Relaxed point defects in Li3TaSe4 (C2/c)

Each is one defect in a periodic cell, named by the atoms that it adds and removes. Nearby atoms may have rearranged, and its site needn't be the most stable one. Unless it was free, the lattice is the bulk crystal's, which may come from another functional.

Ta in place of one Se atom (Li24Se31Ta9, charge +2, atomic moments summing to 0.6 μB), relaxed in r2SCAN+rVV10:
64
Lattice="10.7449 0 -0.0032 0 10.7965 0 -5.0891 0 10.7727" pbc="T T T"
Se 0.025 4.084 1.143
Se -0.047 9.29 1.148
Li 8.035 3.837 1.188
Ta 0.214 6.843 1.205
Li 2.587 9.343 1.159
Li -0.123 1.315 1.33
Se 5.326 3.976 1.349
Se 8.165 6.604 1.318
Se 5.305 9.542 1.333
Li 8.027 9.451 1.333
Se 2.696 1.256 1.406
Se 7.922 1.274 1.408
Li 2.658 3.951 1.399
Se 2.633 6.679 1.379
Li 5.42 6.801 1.357
Ta 5.34 1.553 1.556
Li -0.033 8.944 3.63
Se -0.083 6.516 3.768
Ta 7.967 6.837 3.762
Li 8.036 1.211 3.857
Ta 2.901 1.511 3.903
Li 5.354 3.983 4.035
Li 2.619 6.661 4.002
Se 5.527 6.683 3.958
Se 8.212 9.281 4.011
Se 5.461 1.223 4.063
Se 2.564 3.912 4.079
Li 5.548 9.292 4.112
Se 8.076 4.172 4.166
Se 2.453 9.674 4.157
Li -0.059 3.867 4.266
Ta 0.695 0.464 5.415
Se -1.453 1.511 6.066
Se 2.779 1.304 6.6
Li 3.081 4.253 6.638
Ta -2.313 4.503 6.646
Se -2.49 6.905 6.561
Se 2.975 6.88 6.555
Li -2.458 9.785 6.612
Li 5.557 6.828 6.681
Ta 2.958 9.365 6.737
Se 5.462 9.532 6.721
Li 5.48 1.342 6.802
Se 5.806 3.977 6.808
Li 0.4 6.836 6.79
Se 0.147 4.442 6.852
Se 0.26 9.264 6.874
Li 0.569 2.234 7.604
Se -2.595 4.019 9.154
Li 2.919 6.796 9.186
Se 2.968 4.017 9.258
Li 5.494 9.255 9.3
Se -2.405 9.502 9.258
Se 2.735 9.508 9.264
Se 5.631 1.334 9.442
Ta 5.394 3.758 9.413
Li -2.36 1.352 9.465
Se 5.592 6.535 9.465
Li -2.441 6.787 9.474
Se 0.257 6.896 9.537
Li 2.94 1.353 9.648
Li 0.021 4.294 9.554
Ta 0.014 9.346 9.637
Se 0.225 1.189 9.688

Ta in place of one Se atom (Li24Se31Ta9, charge +4, atomic moments summing to 0.6 μB), relaxed in r2SCAN+rVV10:
64
Lattice="10.7449 0 -0.0032 0 10.7965 0 -5.0891 0 10.7727" pbc="T T T"
Se -0.047 9.297 1.15
Li 2.58 9.331 1.136
Li -0.066 1.329 1.232
Li 8.06 3.908 1.194
Se 0.014 4.081 1.157
Ta 0.22 6.847 1.206
Se 5.342 3.957 1.344
Se 8.156 6.619 1.323
Se 5.312 9.552 1.322
Se 2.708 1.233 1.448
Se 7.979 1.282 1.449
Ta 5.538 1.558 1.39
Li 2.631 3.954 1.375
Se 2.631 6.68 1.371
Li 5.408 6.813 1.375
Li 8.033 9.366 1.366
Li -0.059 8.938 3.621
Se -0.089 6.522 3.771
Ta 7.958 6.84 3.765
Ta 2.88 1.519 3.893
Se 5.394 1.162 3.985
Li 7.973 1.246 3.954
Li 2.62 6.666 3.98
Se 5.52 6.673 3.971
Li 5.567 9.263 4.024
Se 8.205 9.29 4.019
Se 2.572 3.908 4.068
Li 5.374 3.962 4.073
Se 8.073 4.166 4.186
Se 2.409 9.647 4.232
Li -0.07 3.92 4.259
Ta 0.703 0.492 5.464
Se -1.413 1.526 6.09
Se 2.742 1.328 6.627
Li 3.081 4.163 6.645
Se 2.969 6.796 6.609
Se -2.49 6.944 6.562
Li -2.386 9.801 6.599
Ta -2.32 4.542 6.66
Li 5.59 6.768 6.667
Li 0.277 6.867 6.705
Ta 3.078 9.19 6.742
Se 5.465 9.595 6.677
Li 5.473 1.452 6.781
Se 5.802 4.014 6.818
Se 0.138 4.469 6.843
Se 0.353 9.311 6.911
Li 0.604 2.301 7.641
Se -2.599 4.014 9.157
Se -2.393 9.508 9.233
Se 2.708 9.509 9.238
Se 2.949 4.011 9.269
Li 2.917 6.761 9.3
Li 5.507 9.275 9.327
Se 5.601 1.341 9.404
Ta 5.377 3.782 9.429
Li -2.463 1.374 9.497
Li -0.008 4.294 9.543
Se 5.581 6.539 9.469
Li -2.472 6.774 9.476
Se 0.239 6.853 9.532
Li 2.948 1.366 9.61
Ta 0.007 9.262 9.64
Se 0.178 1.176 9.682

Ta in place of one Se atom (Li24Se31Ta9, charge +6, atomic moments summing to 0.7 μB), loosely relaxed in r2SCAN+rVV10:
64
Lattice="10.7449 0 -0.0032 0 10.7965 0 -5.0891 0 10.7727" pbc="T T T"
Li 1.722 2.777 0.25
Se 5.435 9.668 1.037
Se 8.039 1.274 1.161
Se 0.047 4.187 1.158
Se 0.042 9.325 1.19
Li -0.147 1.053 1.311
Li 8.103 3.909 1.339
Se 5.513 3.966 1.276
Se 2.699 6.751 1.254
Li 5.537 6.894 1.282
Li 2.719 9.374 1.272
Se 8.286 6.627 1.397
Ta 0.261 6.922 1.436
Li 8.1 9.318 1.393
Se 3 1.247 1.502
Ta 5.632 1.52 1.552
Li 3.107 4.33 1.801
Li 8.201 1.197 3.704
Li 0.252 3.964 3.818
Se 0.206 1.35 3.904
Li 5.611 4.015 3.864
Se 0.06 6.653 3.879
Se 5.576 6.678 3.92
Li 2.797 6.863 3.928
Ta 7.98 6.856 3.897
Li 0.161 9.385 3.902
Se 5.498 1.304 3.966
Ta 2.605 1.534 4.072
Li 5.572 9.337 4.064
Se 8.245 9.289 4.068
Se 2.846 9.612 4.075
Se 2.835 3.984 4.202
Se 8.342 4.154 4.187
Se -2.314 1.543 6.378
Se -2.308 6.528 6.55
Li 0.415 1.234 6.565
Se 2.976 1.256 6.561
Se 2.882 6.799 6.611
Li 5.6 6.878 6.592
Ta 3.059 9.223 6.552
Li -2.485 9.26 6.64
Li 5.584 1.239 6.745
Ta -2.853 4.048 6.669
Li 2.883 3.978 6.705
Li 0.282 7.017 6.678
Se 5.492 4.065 6.776
Se 0.341 9.531 6.754
Se 5.503 9.456 6.764
Ta -2.212 1.425 8.795
Se -2.336 4.064 9.163
Se 2.807 9.624 9.17
Se -2.348 9.734 9.229
Li 3.07 1.412 9.293
Se 2.987 4.088 9.32
Li 2.963 6.957 9.312
Ta 0.277 9.283 9.309
Se 0.182 1.447 9.395
Se 5.965 1.586 9.428
Se 5.66 6.711 9.429
Se 0.218 6.883 9.373
Li -2.461 6.98 9.353
Li 5.533 9.575 9.363
Ta 5.345 4.269 9.455
Li 0.313 4.21 9.567

Ta in place of one Se atom (Li24Se31Ta9, charge -2, atomic moments summing to 1.9 μB), loosely relaxed in r2SCAN+rVV10:
64
Lattice="10.7449 0 -0.0032 0 10.7965 0 -5.0891 0 10.7727" pbc="T T T"
Se 0.092 4.087 1.131
Li 8.051 4.067 1.114
Ta 0.133 6.871 1.1
Se 0.05 9.316 1.076
Li 2.732 9.423 1.16
Se 5.409 9.589 1.249
Se 5.37 3.903 1.296
Li 0.099 1.324 1.416
Se 8.064 1.349 1.416
Se 2.611 6.69 1.403
Li 5.486 6.852 1.377
Se 2.727 1.333 1.512
Ta 5.61 1.415 1.477
Li 2.743 3.994 1.493
Se 8.266 6.686 1.479
Li 8.065 9.373 1.509
Li -0.016 8.731 3.437
Se 0.007 6.423 3.761
Li 7.702 1.121 3.904
Se 5.219 1.211 3.946
Se 8.138 4.007 3.945
Ta 2.331 1.459 4.039
Li 5.358 3.984 3.961
Li 2.69 6.599 4.04
Se 5.665 6.764 3.968
Se 2.674 3.941 4.144
Li 5.806 9.385 4.141
Se 8.491 9.424 4.107
Ta 8.13 6.508 4.232
Se 2.124 9.706 4.21
Li 0.083 3.781 4.263
Ta -0.142 0.384 4.827
Se -1.942 1.565 6.192
Ta -2.378 4.395 6.4
Se 2.851 6.946 6.636
Li 5.503 6.96 6.582
Se 2.749 1.262 6.677
Se 5.784 3.991 6.748
Li 2.889 4.186 6.694
Se -2.434 6.903 6.696
Se 5.332 9.542 6.69
Li 5.369 1.314 6.768
Se 0.1 4.34 6.809
Se 0.146 9.525 6.803
Li -2.801 9.735 6.786
Li 0.293 6.841 6.912
Ta 2.635 9.391 7.06
Li 0.392 1.942 7.299
Se -2.563 4.071 9.116
Li 5.915 9.305 9.17
Se 3.121 4.094 9.261
Ta 0.434 9.326 9.29
Se -2.229 9.56 9.347
Se 5.638 1.329 9.445
Ta 5.613 3.751 9.428
Se 5.629 6.585 9.397
Li 2.932 6.774 9.368
Li 2.904 1.51 9.451
Li 0.121 4.138 9.48
Li -2.365 6.919 9.539
Se 0.312 6.87 9.548
Se 3.003 9.563 9.528
Li -2.408 1.354 9.577
Se 0.259 1.247 9.652

Ta in place of one Li atom (Li23Se32Ta9, charge +4), loosely relaxed in r2SCAN+rVV10:
64
Lattice="10.7449 0 -0.0032 0 10.7965 0 -5.0891 0 10.7727" pbc="T T T"
Se 5.396 9.616 1.131
Se 0.076 4.157 1.206
Li 2.686 9.34 1.24
Se 2.834 1.309 1.278
Se 5.414 3.977 1.275
Li 8.12 3.972 1.273
Se 0.012 9.34 1.251
Se 8.028 1.286 1.375
Li 0.025 1.42 1.403
Ta 5.624 1.562 1.372
Li 2.724 4.068 1.408
Se 2.685 6.724 1.41
Li 5.512 6.847 1.38
Ta 0.249 6.917 1.409
Li 8.079 9.3 1.381
Se 8.233 6.628 1.506
Se 5.266 1.226 3.845
Se -0.054 6.631 3.918
Se 0.187 1.263 3.977
Se 2.809 3.909 4.044
Li 5.45 3.95 3.99
Se 5.565 6.629 3.998
Li 2.697 6.768 4.02
Ta 7.982 6.955 4.028
Li 0.085 9.333 3.977
Li 8.065 1.269 4.063
Li 0.172 3.924 4.078
Se 8.166 4.034 4.092
Li 5.443 9.288 4.12
Se 8.135 9.363 4.099
Se 2.755 9.578 4.117
Ta 2.602 1.487 4.303
Ta -2.278 4.044 6.506
Li 0.138 1.418 6.587
Li 3.027 4.038 6.643
Se -2.493 6.641 6.631
Ta 2.977 9.183 6.613
Se 2.855 1.282 6.703
Se 2.854 6.779 6.652
Li 0.165 6.868 6.718
Li 5.555 6.871 6.673
Li -2.462 9.383 6.696
Li 5.569 1.384 6.817
Se 0.133 4.103 6.777
Se 5.408 9.531 6.807
Se -2.51 1.487 6.897
Se 5.773 4.113 6.945
Se 0.311 9.552 6.854
Se 2.737 9.547 9.226
Se -2.465 4.041 9.341
Se 2.969 3.994 9.331
Se -2.39 9.668 9.294
Li 0.283 4.052 9.407
Li 2.929 6.874 9.381
Ta 0.127 9.208 9.415
Li 5.463 9.326 9.398
Se 0.181 1.32 9.486
Li 2.999 1.323 9.483
Ta -2.364 1.554 9.545
Ta 5.354 4.004 9.462
Se 0.152 6.814 9.461
Li -2.554 6.91 9.524
Se 5.771 1.439 9.553
Se 5.596 6.609 9.576

Ta in place of one Li atom (Li23Se32Ta9, charge +3, atomic moments summing to 0.7 μB), relaxed in r2SCAN+rVV10:
64
Lattice="10.7449 0 -0.0032 0 10.7965 0 -5.0891 0 10.7727" pbc="T T T"
Se 5.414 9.609 1.132
Se 0.066 4.156 1.197
Se -0.014 9.288 1.237
Se 7.991 1.267 1.292
Se 5.407 3.984 1.311
Li 2.658 9.38 1.279
Li 0.051 1.321 1.386
Se 2.883 1.279 1.397
Li 8.129 3.915 1.417
Se 2.699 6.71 1.369
Li 5.509 6.865 1.367
Ta 5.555 1.566 1.492
Li 2.708 3.968 1.479
Se 8.205 6.612 1.477
Ta 0.275 6.845 1.464
Li 8.086 9.33 1.474
Se 5.36 1.247 3.934
Li 8.11 1.353 3.876
Se -0.017 6.642 3.931
Li 0.075 9.359 3.917
Se 0.147 1.292 3.959
Li 0.097 3.947 4.033
Li 5.522 3.973 4.011
Se 5.489 6.669 3.998
Li 2.686 6.796 4.007
Ta 7.903 6.838 3.973
Ta 2.572 1.527 4.089
Se 2.809 3.951 4.092
Li 5.504 9.322 4.134
Se 8.165 9.289 4.127
Se 2.767 9.57 4.108
Se 8.167 4.131 4.232
Se 2.895 1.244 6.563
Li 0.264 1.379 6.612
Se -2.486 6.606 6.62
Ta 2.998 9.214 6.591
Se -2.52 1.421 6.696
Li 3.027 3.972 6.703
Se 2.836 6.796 6.663
Li 5.549 6.826 6.728
Li 0.146 6.871 6.736
Li -2.451 9.275 6.707
Ta -2.2 4.018 6.782
Se 0.207 4.065 6.81
Se 0.301 9.547 6.846
Se 5.435 9.481 6.821
Li 5.514 1.327 6.917
Se 5.731 4.061 6.919
Ta -2.374 1.566 9.152
Se 2.731 9.599 9.207
Se -2.397 9.685 9.317
Li 3.03 1.366 9.413
Se 2.939 4.024 9.377
Se -2.49 4.094 9.403
Li 0.218 4.072 9.448
Ta 5.325 4.092 9.405
Li 2.931 6.921 9.369
Li -2.562 6.953 9.416
Ta 0.145 9.238 9.418
Li 5.438 9.409 9.427
Se 0.121 1.352 9.514
Se 0.162 6.838 9.465
Se 5.809 1.479 9.569
Se 5.582 6.638 9.56
